Relaxed structures from a DFT study of the etch step (*O)3SiF + HBr(g) → (*O)2SiBrF + *OH (HBr breaking the Si-O back bond) on amorphous SiO2 with 4.1 OH per nm²

They can include metastable forms, forms that only their symmetry keeps from distorting, and reference structures, such as a clean host or a free molecule. Many lattices were held, and may come from another functional. Learned potentials proposed many of the starting structures, and made any amorphous part.

A slab (1 Br, 1 F, 12 H, 59 O and 29 Si atoms), relaxed in r2SCAN+rVV10 with the first 34 atoms held:
102
Lattice="12.0481 0 0 -0.1842 12.0409 0 0 0 25" pbc="T T F"
H 6.495 8.504 6
H 1.397 2.37 6.221
H 5.891 4.253 6.189
H 11.44 11.547 6.236
O 0.269 11.59 6.618
O 0.771 2.226 6.933
O 8.161 3.645 7.092
H 10.634 4.226 7.212
Si 6.606 3.958 7.436
Si 6.571 8.685 7.449
Si 0.771 0.764 7.654
O 7.192 10.182 7.744
H 2.94 4.14 7.884
Si 9.444 3.98 8.027
O 5.941 2.668 8.148
O 7.549 7.546 8.092
O 5.076 8.57 8.086
O 2.237 0.405 8.21
O 6.488 5.182 8.481
O 9.145 0.083 8.704
O 11.695 0.874 8.784
O 9.067 5.368 8.81
O 3.884 10.753 8.875
O 9.703 2.679 8.951
Si 7.654 6.183 8.968
Si 7.948 10.878 9
Si 3.326 0.06 9.346
Si 10.2 1.178 9.301
Si 4.285 9.267 9.312
O 8.806 9.659 9.647
O 2.968 8.441 9.835
O 6.863 11.426 10.101
O 5.329 9.28 10.562
O 2.308 11.819 10.685
Si 2.947 4.267 9.351
O 2.975 5.867 9.496
Si 5.346 2.515 9.645
O 4.481 1.147 9.656
O 4.313 3.7 10.002
O 1.708 3.588 10.181
O 7.347 6.466 10.53
O 6.602 2.649 10.641
Si 2.861 7.021 10.587
O 10.257 1.04 10.905
Si 9.276 9.533 11.196
O 1.447 6.803 11.348
O 10.828 9.883 11.393
O 4.159 7.043 11.579
Si 1.272 3.255 11.722
Si 7.166 11.556 11.713
O 11.712 3.071 11.785
O 9.001 8.054 11.765
O 9.036 3.145 11.901
Si 4.979 8.411 11.915
Si 10.362 2.203 12.039
Si 7.499 2.571 11.99
Si 7.708 7.107 11.955
Si 2.041 0.284 12.142
O 8.405 10.583 12.056
O 7.737 0.986 12.187
O 2.033 1.908 12.237
O 0.349 11.793 12.288
O 6.435 7.995 12.511
O 1.687 4.533 12.663
Si 11.642 10.424 12.675
Si 1.219 6.087 12.788
O 5.998 11.13 12.764
O 4.051 9.25 12.931
O 8.032 6.035 13.095
O 0.618 9.237 13.071
O 6.677 3.255 13.181
O 2.772 11.607 13.27
O 11.746 6.149 13.361
O 10.413 1.492 13.486
O 2.047 7.056 13.824
H 7.202 3.619 13.917
O 10.685 10.881 13.909
H 6.871 8.903 13.965
Si 3.434 10.319 13.993
Si 1.298 8.436 14.313
Si 6.15 10.913 14.383
Si 10.814 0.347 14.544
Si 8.332 6.055 14.693
O 6.963 9.542 14.697
Si 11.323 6.556 14.9
O 2.37 9.489 14.919
O 4.629 10.852 14.939
O 8.361 4.463 15.033
O 9.742 6.813 14.956
O 7.117 0.078 15.123
O 0.202 0.783 15.162
O 0.106 7.922 15.293
O 7.18 6.776 15.558
O 9.705 0.304 15.723
H 7.203 7.734 15.684
H 0.54 0.301 15.92
H 8.438 4.145 15.938
O 11.626 5.362 15.952
H 0.484 5.11 16.143
Si 8.215 0.252 16.283
F 7.915 11.097 17.304
Br 7.775 2.074 17.426
